Relaxed point defects in Ga4SnSb2Se (I-42m)

Each is one defect in a periodic cell, named by the atoms that it adds and removes. Nearby atoms may have rearranged, and its site needn't be the most stable one. Unless it was free, the lattice is the bulk crystal's, which may come from another functional.

N in place of one Sb atom (Ga24NSb11Se6Sn6, charge +2), loosely relaxed in r2SCAN+rVV10:
48
Lattice="3.0159 -9.0477 -6.0405 3.0159 9.0477 -6.0405 9.0477 -3.0159 6.0405" pbc="T T T"
Sb 6.031 -3.08 -9.054
Ga 7.375 1.53 -7.716
Ga 10.437 -1.534 -7.634
Ga 7.461 -4.654 -7.501
Ga 5.071 4.143 -7.514
Ga 4.542 -1.705 -7.387
Sn 9.015 -3.092 -6.114
Se 5.982 0.009 -6.15
Sn 3.114 2.966 -6.131
Se 5.943 -5.968 -5.945
Sn 2.995 -3.203 -5.788
Ga 13.267 -1.86 -4.83
Ga 7.492 -1.498 -4.74
Ga 7.507 -7.426 -4.624
Ga 10.556 -4.56 -4.601
Ga 4.532 1.421 -4.576
Ga 7.377 4.671 -4.551
Ga 4.428 7.53 -4.57
Ga 10.885 1.204 -4.36
Ga 4.24 -4.62 -3.813
Sb 5.967 -8.991 -3.151
Sb 8.976 -0.042 -3.103
Sb 6.004 2.99 -3.055
Sb 9.054 -6.023 -2.978
Sb 6.053 -2.892 -3.006
Sb 2.999 0.002 -2.981
Sb 12.043 -3.158 -2.895
N 3.76 -5.641 -2.167
Ga 10.633 -7.552 -1.508
Ga 7.612 -4.398 -1.508
Ga 10.524 -1.527 -1.505
Ga 7.567 1.544 -1.517
Ga 1.598 1.64 -1.478
Ga 10.537 4.413 -1.548
Ga 4.517 -1.459 -1.421
Sn 5.589 -5.682 -0.392
Se 9.005 -9.115 -0.129
Se 9.037 -2.98 0.035
Se 2.954 -2.941 -0.018
Sn 6.044 0.072 0.015
Se 9.059 3.004 -0.037
Ga 10.619 1.531 1.351
Ga 10.531 -4.469 1.473
Ga 7.541 -1.484 1.478
Sb 9.117 0.019 2.945
Sb 6.034 -3.033 2.983
Sb 9.249 -6.141 3.075
Sn 9.106 -3.033 5.879

N in place of one Sb atom (Ga24NSb11Se6Sn6, charge -2), loosely relaxed in r2SCAN+rVV10:
48
Lattice="3.0159 -9.0477 -6.0405 3.0159 9.0477 -6.0405 9.0477 -3.0159 6.0405" pbc="T T T"
Sb 6.102 -2.956 -9.049
Ga 4.713 4.145 -7.994
Ga 7.134 1.854 -7.906
Ga 7.499 -4.568 -7.484
Ga 4.56 -1.521 -7.454
Ga 10.549 -1.425 -7.494
Sn 8.925 2.969 -6.16
Se 6.041 0.01 -6.052
Sn 3.129 3.036 -6.148
Se 6.002 5.971 -6.099
Sn 3.057 -8.956 -5.96
Se 5.934 -5.987 -5.961
Sn 9.043 -2.997 -6.032
Se 12.147 -0.005 -5.943
Ga 10.448 1.425 -4.658
Ga 7.53 -7.438 -4.582
Ga 10.682 -4.427 -4.566
Ga 7.369 -1.612 -4.573
Ga 4.53 1.44 -4.606
Ga 7.54 4.575 -4.6
Ga 4.665 7.595 -4.554
Ga 4.078 -4.776 -4.303
Ga 13.918 -1.275 -4.278
N 2.958 -6.016 -3.119
Sb 12.047 2.925 -3.068
Sb 9.108 -5.949 -3.035
Sb 5.863 -3.164 -2.987
Sb 12.199 -2.9 -2.964
Sb 8.97 -0.088 -3.042
Sb 2.992 -0.029 -3.017
Sb 6.011 3.022 -3.047
Sb 6.021 -8.853 -2.937
Ga 10.517 -7.558 -1.495
Ga 7.533 -4.528 -1.47
Ga 10.526 -1.509 -1.459
Ga 7.537 1.513 -1.522
Ga 1.55 1.554 -1.481
Ga 4.478 -1.56 -1.441
Ga 10.59 4.523 -1.431
Sn 12.023 -6.065 0.036
Se 9.019 -2.979 0.005
Sn 6.009 0.03 0
Se 9.069 3.033 -0.015
Ga 10.654 1.575 1.402
Ga 10.475 -4.519 1.45
Ga 7.555 -1.462 1.492
Sb 9.116 0.066 2.992
Sb 6.055 -2.976 3.063

N in place of one Sb atom (Ga64NSb31Se16Sn16), relaxed in r2SCAN+rVV10:
128
Lattice="12.0635 12.0635 0 -12.0635 12.0635 0 0 12.0635 12.081" pbc="T T T"
Se 3.022 9.035 0.016
Se -9.019 9.056 0.012
Se -3.034 9.058 0.014
Sn 0.002 12.048 0.005
Sn -6.036 12.069 0.002
Sn 6.047 12.073 0.008
Se -3.006 15.091 0.005
Se 3.023 15.084 0.006
Sn -6.027 18.069 0.008
Sn 0.016 18.091 0.003
Sn 6.042 18.065 0.003
Se -2.998 21.13 0.014
Se 2.939 3.055 0.064
Sn -0.071 5.926 0.072
Sn -11.997 12.139 0.065
Se 9.135 15.035 0.064
Ga -7.593 13.606 1.434
Ga 7.597 16.532 1.435
Ga 4.463 7.488 1.489
Ga -1.55 7.562 1.476
Ga -4.528 10.543 1.49
Ga 1.521 10.524 1.487
Ga 7.627 10.603 1.486
Ga -1.521 13.585 1.474
Ga 4.508 13.585 1.486
Ga -4.496 16.566 1.493
Ga 1.533 16.568 1.483
Ga -1.498 19.627 1.484
Ga 4.527 19.608 1.48
Ga 1.558 22.601 1.49
Ga 1.088 4.299 1.835
Ga 10.993 13.783 1.834
Sb 0.002 9.02 3.028
Sb 6.044 9.045 3
Sb 3.022 12.048 3.025
Sb -3.015 12.06 3.02
Sb -9.133 12.176 3.028
Sb -6.049 15.071 3.009
Sb 0.004 15.073 3.021
Sb 6.054 15.069 3.016
Sb -9.158 17.986 3.036
Sb 9.156 17.964 3
Sb -3 18.098 3.023
Sb 3.031 18.086 3.026
Sb 0.005 21.132 3.038
Sb 6.036 21.097 3.044
Sb -2.885 24.218 3.044
N 0.01 27.131 3.029
Ga 10.783 16.157 4.221
Ga 1.296 26.054 4.227
Ga 1.471 7.481 4.603
Ga 4.543 10.545 4.562
Ga -1.481 10.572 4.558
Ga 7.522 13.523 4.565
Ga -4.543 13.562 4.555
Ga 1.499 13.55 4.561
Ga -7.51 16.619 4.566
Ga -1.482 16.603 4.571
Ga 4.557 16.587 4.566
Ga 7.596 19.522 4.555
Ga -4.523 19.603 4.56
Ga 1.495 19.581 4.556
Ga -1.453 22.674 4.628
Ga 4.488 22.681 4.571
Sn -2.988 9.03 6.036
Se -6.039 12.076 6.035
Se 0.003 12.073 6.038
Sn -9.131 15.136 5.983
Sn -3.014 15.074 6.04
Sn 3.025 15.066 6.042
Se 12.029 18.021 5.983
Se -6.027 18.118 6.033
Se 0.008 18.101 6.044
Se 6.051 18.096 6.035
Sn -9.059 21.092 6.039
Sn -2.99 21.105 6.05
Sn 3.007 21.101 6.044
Se -6.033 24.113 6.038
Se 0.055 24.215 5.989
Sn -2.924 27.068 5.981
Ga 7.611 16.611 7.442
Ga 4.46 25.599 7.45
Ga 1.492 10.575 7.513
Ga -1.48 13.56 7.519
Ga 4.561 13.556 7.519
Ga -4.558 16.595 7.506
Ga 1.492 16.596 7.513
Ga -7.527 19.584 7.52
Ga -1.486 19.574 7.538
Ga 4.549 19.585 7.522
Ga 10.607 19.581 7.521
Ga -4.536 22.621 7.516
Ga 1.472 22.626 7.522
Ga 7.532 22.628 7.507
Ga -1.452 25.561 7.521
Ga 1.451 28.713 7.513
Sb -5.97 27.144 9.023
Sb 5.987 27.122 9.018
Sb 0.002 9.095 9.107
Sb -3.019 12.075 9.061
Sb 0.012 15.072 9.071
Sb -3.031 18.076 9.06
Sb 3.026 18.074 9.067
Sb 0.016 21.048 9.122
Sb -6.026 21.097 9.063
Sb 6.047 21.105 9.066
Sb -9.037 24.125 9.054
Sb -3.01 24.106 9.07
Sb 3.006 24.11 9.07
Sb 0.007 27.132 9.058
Sb -2.994 30.158 9.062
Sb 3.006 30.161 9.068
Ga 1.584 13.618 10.616
Ga -1.574 16.521 10.606
Ga 4.512 16.543 10.61
Ga -4.507 19.609 10.615
Ga 7.568 19.617 10.622
Ga -7.545 22.603 10.6
Ga -1.519 22.582 10.613
Ga 4.524 22.595 10.616
Ga -4.492 25.649 10.61
Ga 1.528 25.652 10.618
Ga 7.569 25.675 10.616
Ga -1.507 28.629 10.608
Ga 4.506 28.628 10.595
Ga 1.533 31.701 10.618
Ga 1.541 19.525 10.696
Ga 10.533 22.686 10.677
